Relaxed structures from a DFT study of GeH4 adsorbed on AlN(0001), with NH2 on three in four of the top Al atoms and NH3 on the rest

They can include metastable forms and reference structures, such as a clean host or a free molecule. Learned potentials proposed many of the starting structures, and made any amorphous part.

A slab (Al48GeH40N60), relaxed in r2SCAN+rVV10 with the first 57 atoms held:
149
Lattice="10.7517 0 0 -5.3759 9.3113 0 0 0 29" pbc="T T F"
H 1.787 0.009 5
H -0.886 1.552 5
H 1.786 3.095 5
H 7.163 3.113 5
H 4.49 4.656 5
H 1.787 6.216 5
H 7.163 6.199 5
H -0.885 7.759 5
H 1.787 9.303 5
N 7.169 0.002 6.022
N 4.48 1.552 6.023
N 9.854 1.552 6.022
N 1.793 3.106 6.022
N 7.169 3.103 6.022
N -0.896 4.656 6.023
N 4.478 4.656 6.022
N -3.583 6.209 6.023
N 1.793 6.206 6.022
N -0.897 7.76 6.023
N 4.48 7.759 6.023
N -3.583 9.31 6.023
Al 3.621 0.063 6.587
Al 0.896 1.552 6.617
Al 6.199 1.552 6.587
Al 3.62 3.041 6.587
Al -1.755 3.167 6.587
Al 0.823 4.656 6.587
Al 6.272 4.656 6.617
Al -1.755 6.144 6.587
Al 3.62 6.271 6.587
Al 0.896 7.76 6.617
Al 6.199 7.759 6.587
Al 3.621 9.248 6.587
N 3.584 0 8.482
N 8.96 0 8.482
N 0.896 1.552 8.482
N 6.272 1.552 8.482
N -1.792 3.104 8.482
N 3.584 3.104 8.482
N 0.896 4.656 8.482
N 6.272 4.656 8.482
N -1.792 6.207 8.482
N 3.584 6.207 8.482
N -4.48 7.759 8.482
N 0.896 7.759 8.482
Al 1.792 0 9.07
Al 7.168 0 9.07
Al -0.896 1.552 9.07
Al 4.48 1.552 9.07
Al 1.792 3.104 9.07
Al 7.168 3.104 9.07
Al -0.896 4.656 9.07
Al 4.48 4.656 9.07
Al -3.584 6.207 9.07
Al 1.792 6.207 9.07
Al -0.896 7.759 9.07
Al 4.48 7.759 9.07
N 1.79 0.007 10.945
N 7.162 6.203 10.945
N -0.889 7.757 10.946
N -0.892 1.549 10.952
N 4.48 1.554 10.958
N 1.787 3.103 10.951
N 7.169 3.108 10.952
N -0.895 4.654 10.958
N 4.483 4.651 10.951
N 1.794 6.212 10.951
N 4.478 7.759 10.958
N 1.788 9.31 10.952
Al 8.953 0.003 11.567
Al 0.895 1.554 11.583
Al 6.278 1.556 11.568
Al 3.575 3.107 11.567
Al 8.96 3.097 11.567
Al 0.903 4.661 11.567
Al 6.271 4.654 11.582
Al -1.798 6.211 11.552
Al 3.586 6.199 11.567
Al -4.474 7.763 11.553
Al 0.898 7.76 11.581
Al -1.793 9.305 11.553
N -1.805 6.211 13.426
N -4.47 7.769 13.428
N -1.79 9.299 13.427
N 0.896 1.554 13.462
N 6.274 1.564 13.452
N -1.783 3.095 13.451
N 3.564 3.099 13.453
N 0.901 4.675 13.452
N 6.27 4.654 13.461
N 3.598 6.193 13.452
N 0.898 7.759 13.46
N 3.572 9.308 13.452
Al 4.473 1.545 13.971
Al -0.9 4.665 13.969
Al 4.489 7.758 13.97
Al 1.801 0.004 14.065
Al 7.154 0.005 14.09
Al 9.858 1.538 14.09
Al 1.767 3.111 14.086
Al 7.178 3.113 14.09
Al 4.486 4.632 14.086
Al 1.81 6.225 14.084
Al 7.159 6.214 14.063
Al -0.897 7.749 14.057
N 1.876 0.102 15.926
N 7.003 0.055 15.934
N 9.888 1.384 15.934
N 4.419 1.473 15.903
N 1.576 3.168 15.929
N 7.295 3.219 15.934
N 4.531 4.443 15.928
N -0.946 4.751 15.899
N 7.036 6.233 15.923
N 1.948 6.366 15.925
N -0.854 7.645 15.919
N 4.583 7.753 15.901
H 1.027 0.569 16.241
H 5.206 0.892 16.219
H 3.515 1.031 16.178
H -1.845 4.36 16.209
H 7.063 5.266 16.245
H -0.877 5.754 16.172
H 5.417 7.19 16.174
H -0.028 8.16 16.225
H 4.694 8.726 16.212
H 4.513 2.425 16.268
H -0.171 4.195 16.272
H 3.712 7.361 16.27
H 7.171 0.92 16.425
H 9.053 1.102 16.425
H 7.954 2.637 16.429
H 1.778 4.039 16.399
H 3.672 4.193 16.397
H 2.591 5.753 16.406
H -2.937 6.669 16.402
H -1.62 8.123 16.378
H -3.523 8.521 16.407
H -0.357 2.079 16.466
H 1.885 2.4 16.509
H 6.439 3.317 16.464
H 5.045 5.096 16.505
H 1.126 6.493 16.5
H 1.975 8.581 16.469
H 0.239 6.014 18.659
H -2.158 6.678 18.716
H -0.377 8.414 18.898
Ge -0.769 6.989 19.253
H -0.769 6.833 20.769

A slab (Al48GeH40N60), relaxed in r2SCAN+rVV10 with the first 57 atoms held:
149
Lattice="10.7517 0 0 -5.3759 9.3113 0 0 0 29" pbc="T T F"
H 1.787 0.009 5
H -0.886 1.552 5
H 1.786 3.095 5
H 7.163 3.113 5
H 4.49 4.656 5
H 1.787 6.216 5
H 7.163 6.199 5
H -0.885 7.759 5
H 1.787 9.303 5
N 7.169 0.002 6.022
N 4.48 1.552 6.023
N 9.854 1.552 6.022
N 1.793 3.106 6.022
N 7.169 3.103 6.022
N -0.896 4.656 6.023
N 4.478 4.656 6.022
N -3.583 6.209 6.023
N 1.793 6.206 6.022
N -0.897 7.76 6.023
N 4.48 7.759 6.023
N -3.583 9.31 6.023
Al 3.621 0.063 6.587
Al 0.896 1.552 6.617
Al 6.199 1.552 6.587
Al 3.62 3.041 6.587
Al -1.755 3.167 6.587
Al 0.823 4.656 6.587
Al 6.272 4.656 6.617
Al -1.755 6.144 6.587
Al 3.62 6.271 6.587
Al 0.896 7.76 6.617
Al 6.199 7.759 6.587
Al 3.621 9.248 6.587
N 3.584 0 8.482
N 8.96 0 8.482
N 0.896 1.552 8.482
N 6.272 1.552 8.482
N -1.792 3.104 8.482
N 3.584 3.104 8.482
N 0.896 4.656 8.482
N 6.272 4.656 8.482
N -1.792 6.207 8.482
N 3.584 6.207 8.482
N -4.48 7.759 8.482
N 0.896 7.759 8.482
Al 1.792 0 9.07
Al 7.168 0 9.07
Al -0.896 1.552 9.07
Al 4.48 1.552 9.07
Al 1.792 3.104 9.07
Al 7.168 3.104 9.07
Al -0.896 4.656 9.07
Al 4.48 4.656 9.07
Al -3.584 6.207 9.07
Al 1.792 6.207 9.07
Al -0.896 7.759 9.07
Al 4.48 7.759 9.07
N 1.79 0.007 10.945
N 7.162 6.203 10.945
N -0.889 7.757 10.945
N -0.892 1.549 10.952
N 4.481 1.554 10.958
N 1.787 3.103 10.951
N 7.169 3.108 10.952
N -0.894 4.654 10.957
N 4.483 4.651 10.951
N 1.794 6.212 10.951
N 4.478 7.759 10.958
N 1.788 9.31 10.951
Al 8.954 0.003 11.567
Al 0.895 1.554 11.583
Al 6.278 1.556 11.567
Al 3.576 3.107 11.567
Al 8.96 3.096 11.567
Al 0.903 4.661 11.567
Al 6.271 4.654 11.583
Al -1.798 6.211 11.551
Al 3.586 6.199 11.567
Al -4.473 7.763 11.553
Al 0.898 7.759 11.581
Al -1.793 9.305 11.552
N -1.805 6.211 13.425
N -4.47 7.768 13.428
N -1.79 9.299 13.427
N 0.896 1.554 13.462
N 6.274 1.563 13.452
N -1.783 3.095 13.451
N 3.564 3.099 13.453
N 0.902 4.675 13.452
N 6.27 4.654 13.462
N 3.598 6.193 13.452
N 0.899 7.759 13.459
N 3.572 9.308 13.452
Al 4.474 1.544 13.97
Al -0.9 4.664 13.968
Al 4.49 7.758 13.97
Al 1.801 0.004 14.064
Al 7.154 0.004 14.089
Al 9.858 1.538 14.089
Al 1.768 3.111 14.086
Al 7.179 3.113 14.089
Al 4.486 4.632 14.086
Al 1.81 6.225 14.084
Al 7.159 6.213 14.063
Al -0.897 7.748 14.055
N 1.877 0.101 15.926
N 7.003 0.055 15.934
N 9.888 1.383 15.933
N 4.42 1.471 15.902
N 1.577 3.167 15.928
N 7.297 3.218 15.933
N 4.532 4.442 15.928
N -0.945 4.75 15.899
N 7.038 6.232 15.924
N 1.948 6.365 15.925
N -0.853 7.644 15.917
N 4.583 7.752 15.901
H 1.028 0.568 16.241
H 5.207 0.891 16.217
H 3.516 1.03 16.177
H -1.845 4.359 16.208
H 7.064 5.265 16.245
H -0.877 5.753 16.172
H 5.418 7.189 16.174
H -0.028 8.159 16.223
H 4.695 8.725 16.212
H 4.514 2.424 16.267
H -0.171 4.195 16.272
H 3.713 7.36 16.27
H 7.172 0.918 16.427
H 9.054 1.098 16.424
H 7.957 2.635 16.426
H 1.779 4.038 16.399
H 3.674 4.193 16.398
H 2.592 5.752 16.404
H -2.933 6.667 16.403
H -1.62 8.124 16.374
H -3.522 8.52 16.406
H -0.357 2.078 16.467
H 1.885 2.399 16.509
H 6.442 3.313 16.465
H 5.047 5.094 16.505
H 1.126 6.489 16.501
H 1.971 8.578 16.468
H 0.196 6.003 18.655
H -2.124 6.892 18.779
H -0.182 8.456 18.844
Ge -0.692 7.084 19.255
H -0.649 6.965 20.775

A slab (Al48GeH40N60), relaxed in r2SCAN+rVV10 with the first 57 atoms held:
149
Lattice="10.7517 0 0 -5.3759 9.3113 0 0 0 29" pbc="T T F"
H 1.787 0.009 5
H -0.886 1.552 5
H 1.786 3.095 5
H 7.163 3.113 5
H 4.49 4.656 5
H 1.787 6.216 5
H 7.163 6.199 5
H -0.885 7.759 5
H 1.787 9.303 5
N 7.169 0.002 6.022
N 4.48 1.552 6.023
N 9.854 1.552 6.022
N 1.793 3.106 6.022
N 7.169 3.103 6.022
N -0.896 4.656 6.023
N 4.478 4.656 6.022
N -3.583 6.209 6.023
N 1.793 6.206 6.022
N -0.897 7.76 6.023
N 4.48 7.759 6.023
N -3.583 9.31 6.023
Al 3.621 0.063 6.587
Al 0.896 1.552 6.617
Al 6.199 1.552 6.587
Al 3.62 3.041 6.587
Al -1.755 3.167 6.587
Al 0.823 4.656 6.587
Al 6.272 4.656 6.617
Al -1.755 6.144 6.587
Al 3.62 6.271 6.587
Al 0.896 7.76 6.617
Al 6.199 7.759 6.587
Al 3.621 9.248 6.587
N 3.584 0 8.482
N 8.96 0 8.482
N 0.896 1.552 8.482
N 6.272 1.552 8.482
N -1.792 3.104 8.482
N 3.584 3.104 8.482
N 0.896 4.656 8.482
N 6.272 4.656 8.482
N -1.792 6.207 8.482
N 3.584 6.207 8.482
N -4.48 7.759 8.482
N 0.896 7.759 8.482
Al 1.792 0 9.07
Al 7.168 0 9.07
Al -0.896 1.552 9.07
Al 4.48 1.552 9.07
Al 1.792 3.104 9.07
Al 7.168 3.104 9.07
Al -0.896 4.656 9.07
Al 4.48 4.656 9.07
Al -3.584 6.207 9.07
Al 1.792 6.207 9.07
Al -0.896 7.759 9.07
Al 4.48 7.759 9.07
N 1.791 0.005 10.948
N -0.889 1.552 10.947
N 7.165 3.11 10.947
N 7.163 6.204 10.948
N -0.891 7.757 10.948
N 1.789 9.306 10.947
N 4.478 1.553 10.956
N 1.789 3.103 10.954
N -0.894 4.657 10.957
N 4.482 4.654 10.954
N 1.793 6.21 10.954
N 4.48 7.757 10.957
Al 8.958 0.004 11.555
Al 0.898 1.553 11.583
Al 6.277 1.552 11.554
Al 3.579 3.107 11.571
Al 8.957 3.099 11.556
Al 0.901 4.658 11.572
Al 6.27 4.657 11.583
Al -1.798 6.212 11.559
Al 3.584 6.202 11.572
Al -4.473 7.762 11.56
Al 0.896 7.757 11.581
Al -1.793 9.304 11.559
N 8.958 0.006 13.43
N 6.278 1.551 13.429
N 8.955 3.098 13.431
N -1.803 6.211 13.438
N -4.471 7.768 13.439
N -1.789 9.3 13.437
N 0.899 1.554 13.464
N 3.577 3.1 13.46
N 0.896 4.663 13.461
N 6.268 4.657 13.463
N 3.591 6.204 13.461
N 0.896 7.755 13.461
Al 4.488 1.542 13.975
Al -0.909 4.654 13.977
Al 4.485 7.771 13.977
Al 1.8 0.008 14.074
Al 7.168 0.002 14.062
Al 9.853 1.552 14.07
Al 1.781 3.106 14.092
Al 7.169 3.102 14.069
Al 4.483 4.644 14.092
Al 1.799 6.216 14.091
Al 7.157 6.21 14.073
Al -0.893 7.749 14.072
N 7.114 0 15.922
N 1.885 0.084 15.935
N 4.529 1.456 15.911
N 9.885 1.497 15.931
N 1.651 3.15 15.939
N 7.202 3.155 15.928
N 4.512 4.51 15.939
N -1.003 4.663 15.913
N 7.052 6.242 15.935
N 1.902 6.309 15.939
N -0.865 7.64 15.932
N 4.545 7.848 15.915
H 5.374 0.92 16.187
H 3.666 0.982 16.227
H -0.065 2.055 16.23
H 6.317 3.564 16.233
H -1.891 4.199 16.19
H -0.98 5.649 16.227
H 5.389 7.335 16.226
H 1.829 8.335 16.212
H 4.589 8.848 16.192
H 1.093 0.578 16.332
H 4.592 2.4 16.296
H -0.216 4.137 16.297
H 7.024 5.308 16.328
H 3.698 7.43 16.304
H -0.037 8.072 16.326
H 7.91 0.45 16.359
H 9.101 1.946 16.39
H 7.214 2.252 16.387
H 1.776 4.042 16.395
H 3.677 4.176 16.399
H 2.615 5.76 16.396
H -2.891 6.659 16.383
H -1.624 8.134 16.387
H -3.533 8.487 16.384
H 2.031 2.418 16.524
H 4.963 5.201 16.523
H 1.08 6.348 16.527
H -0.172 9.106 18.663
H 6.988 1.527 18.757
H 2.213 8.424 18.864
Ge 6.556 0.157 19.258
H 6.438 0.195 20.777

A slab (Al48GeH40N60), relaxed in r2SCAN+rVV10 with the first 57 atoms held:
149
Lattice="10.7517 0 0 -5.3759 9.3113 0 0 0 29" pbc="T T F"
H 1.787 0.009 5
H -0.886 1.552 5
H 1.786 3.095 5
H 7.163 3.113 5
H 4.49 4.656 5
H 1.787 6.216 5
H 7.163 6.199 5
H -0.885 7.759 5
H 1.787 9.303 5
N 7.169 0.002 6.022
N 4.48 1.552 6.023
N 9.854 1.552 6.022
N 1.793 3.106 6.022
N 7.169 3.103 6.022
N -0.896 4.656 6.023
N 4.478 4.656 6.022
N -3.583 6.209 6.023
N 1.793 6.206 6.022
N -0.897 7.76 6.023
N 4.48 7.759 6.023
N -3.583 9.31 6.023
Al 3.621 0.063 6.587
Al 0.896 1.552 6.617
Al 6.199 1.552 6.587
Al 3.62 3.041 6.587
Al -1.755 3.167 6.587
Al 0.823 4.656 6.587
Al 6.272 4.656 6.617
Al -1.755 6.144 6.587
Al 3.62 6.271 6.587
Al 0.896 7.76 6.617
Al 6.199 7.759 6.587
Al 3.621 9.248 6.587
N 3.584 0 8.482
N 8.96 0 8.482
N 0.896 1.552 8.482
N 6.272 1.552 8.482
N -1.792 3.104 8.482
N 3.584 3.104 8.482
N 0.896 4.656 8.482
N 6.272 4.656 8.482
N -1.792 6.207 8.482
N 3.584 6.207 8.482
N -4.48 7.759 8.482
N 0.896 7.759 8.482
Al 1.792 0 9.07
Al 7.168 0 9.07
Al -0.896 1.552 9.07
Al 4.48 1.552 9.07
Al 1.792 3.104 9.07
Al 7.168 3.104 9.07
Al -0.896 4.656 9.07
Al 4.48 4.656 9.07
Al -3.584 6.207 9.07
Al 1.792 6.207 9.07
Al -0.896 7.759 9.07
Al 4.48 7.759 9.07
N 1.79 0.006 10.948
N -0.889 1.552 10.947
N 7.165 3.11 10.947
N 7.163 6.204 10.948
N -0.891 7.758 10.947
N 1.789 9.306 10.947
N 4.478 1.553 10.956
N 1.789 3.103 10.954
N -0.894 4.657 10.957
N 4.482 4.654 10.954
N 1.792 6.21 10.954
N 4.48 7.757 10.957
Al 8.958 0.005 11.555
Al 0.897 1.553 11.583
Al 6.277 1.553 11.554
Al 3.579 3.107 11.571
Al 8.957 3.099 11.556
Al 0.901 4.658 11.572
Al 6.27 4.657 11.583
Al -1.798 6.212 11.559
Al 3.583 6.202 11.572
Al -4.473 7.762 11.56
Al 0.896 7.757 11.581
Al -1.793 9.304 11.559
N 8.958 0.007 13.43
N 6.278 1.552 13.429
N 8.955 3.099 13.431
N -1.803 6.211 13.438
N -4.471 7.768 13.439
N -1.79 9.3 13.437
N 0.899 1.554 13.464
N 3.577 3.1 13.46
N 0.896 4.664 13.461
N 6.268 4.657 13.463
N 3.591 6.204 13.461
N 0.896 7.755 13.461
Al 4.487 1.542 13.975
Al -0.909 4.654 13.977
Al 4.485 7.772 13.977
Al 1.8 0.008 14.074
Al 7.168 0.002 14.061
Al 9.853 1.552 14.07
Al 1.781 3.106 14.092
Al 7.169 3.102 14.07
Al 4.483 4.645 14.092
Al 1.799 6.217 14.092
Al 7.158 6.21 14.073
Al -0.893 7.75 14.071
N 7.118 0.005 15.921
N 1.885 0.084 15.935
N 4.528 1.455 15.911
N 9.886 1.498 15.931
N 1.651 3.15 15.939
N 7.202 3.155 15.929
N 4.513 4.51 15.939
N -1.003 4.663 15.914
N 7.053 6.243 15.934
N 1.903 6.311 15.94
N -0.864 7.642 15.932
N 4.546 7.848 15.915
H 5.374 0.921 16.188
H 3.664 0.98 16.227
H -0.065 2.055 16.23
H 6.318 3.564 16.235
H -1.891 4.199 16.19
H -0.98 5.649 16.228
H 5.39 7.336 16.225
H 1.828 8.342 16.217
H 4.589 8.848 16.192
H 7.92 0.452 16.35
H 1.092 0.577 16.332
H 4.59 2.399 16.297
H -0.216 4.137 16.298
H 7.024 5.309 16.329
H 3.7 7.43 16.304
H -0.036 8.075 16.327
H 9.102 1.947 16.391
H 7.213 2.25 16.386
H 1.776 4.042 16.395
H 3.679 4.175 16.4
H 2.614 5.757 16.396
H -2.889 6.66 16.381
H -1.624 8.136 16.387
H -3.533 8.487 16.385
H 2.031 2.418 16.523
H 4.963 5.202 16.523
H 1.081 6.351 16.528
H 6.253 1.612 18.675
H 0.329 8.497 18.749
H 2.703 9.245 18.871
Ge 6.646 0.265 19.261
H 6.545 0.336 20.781
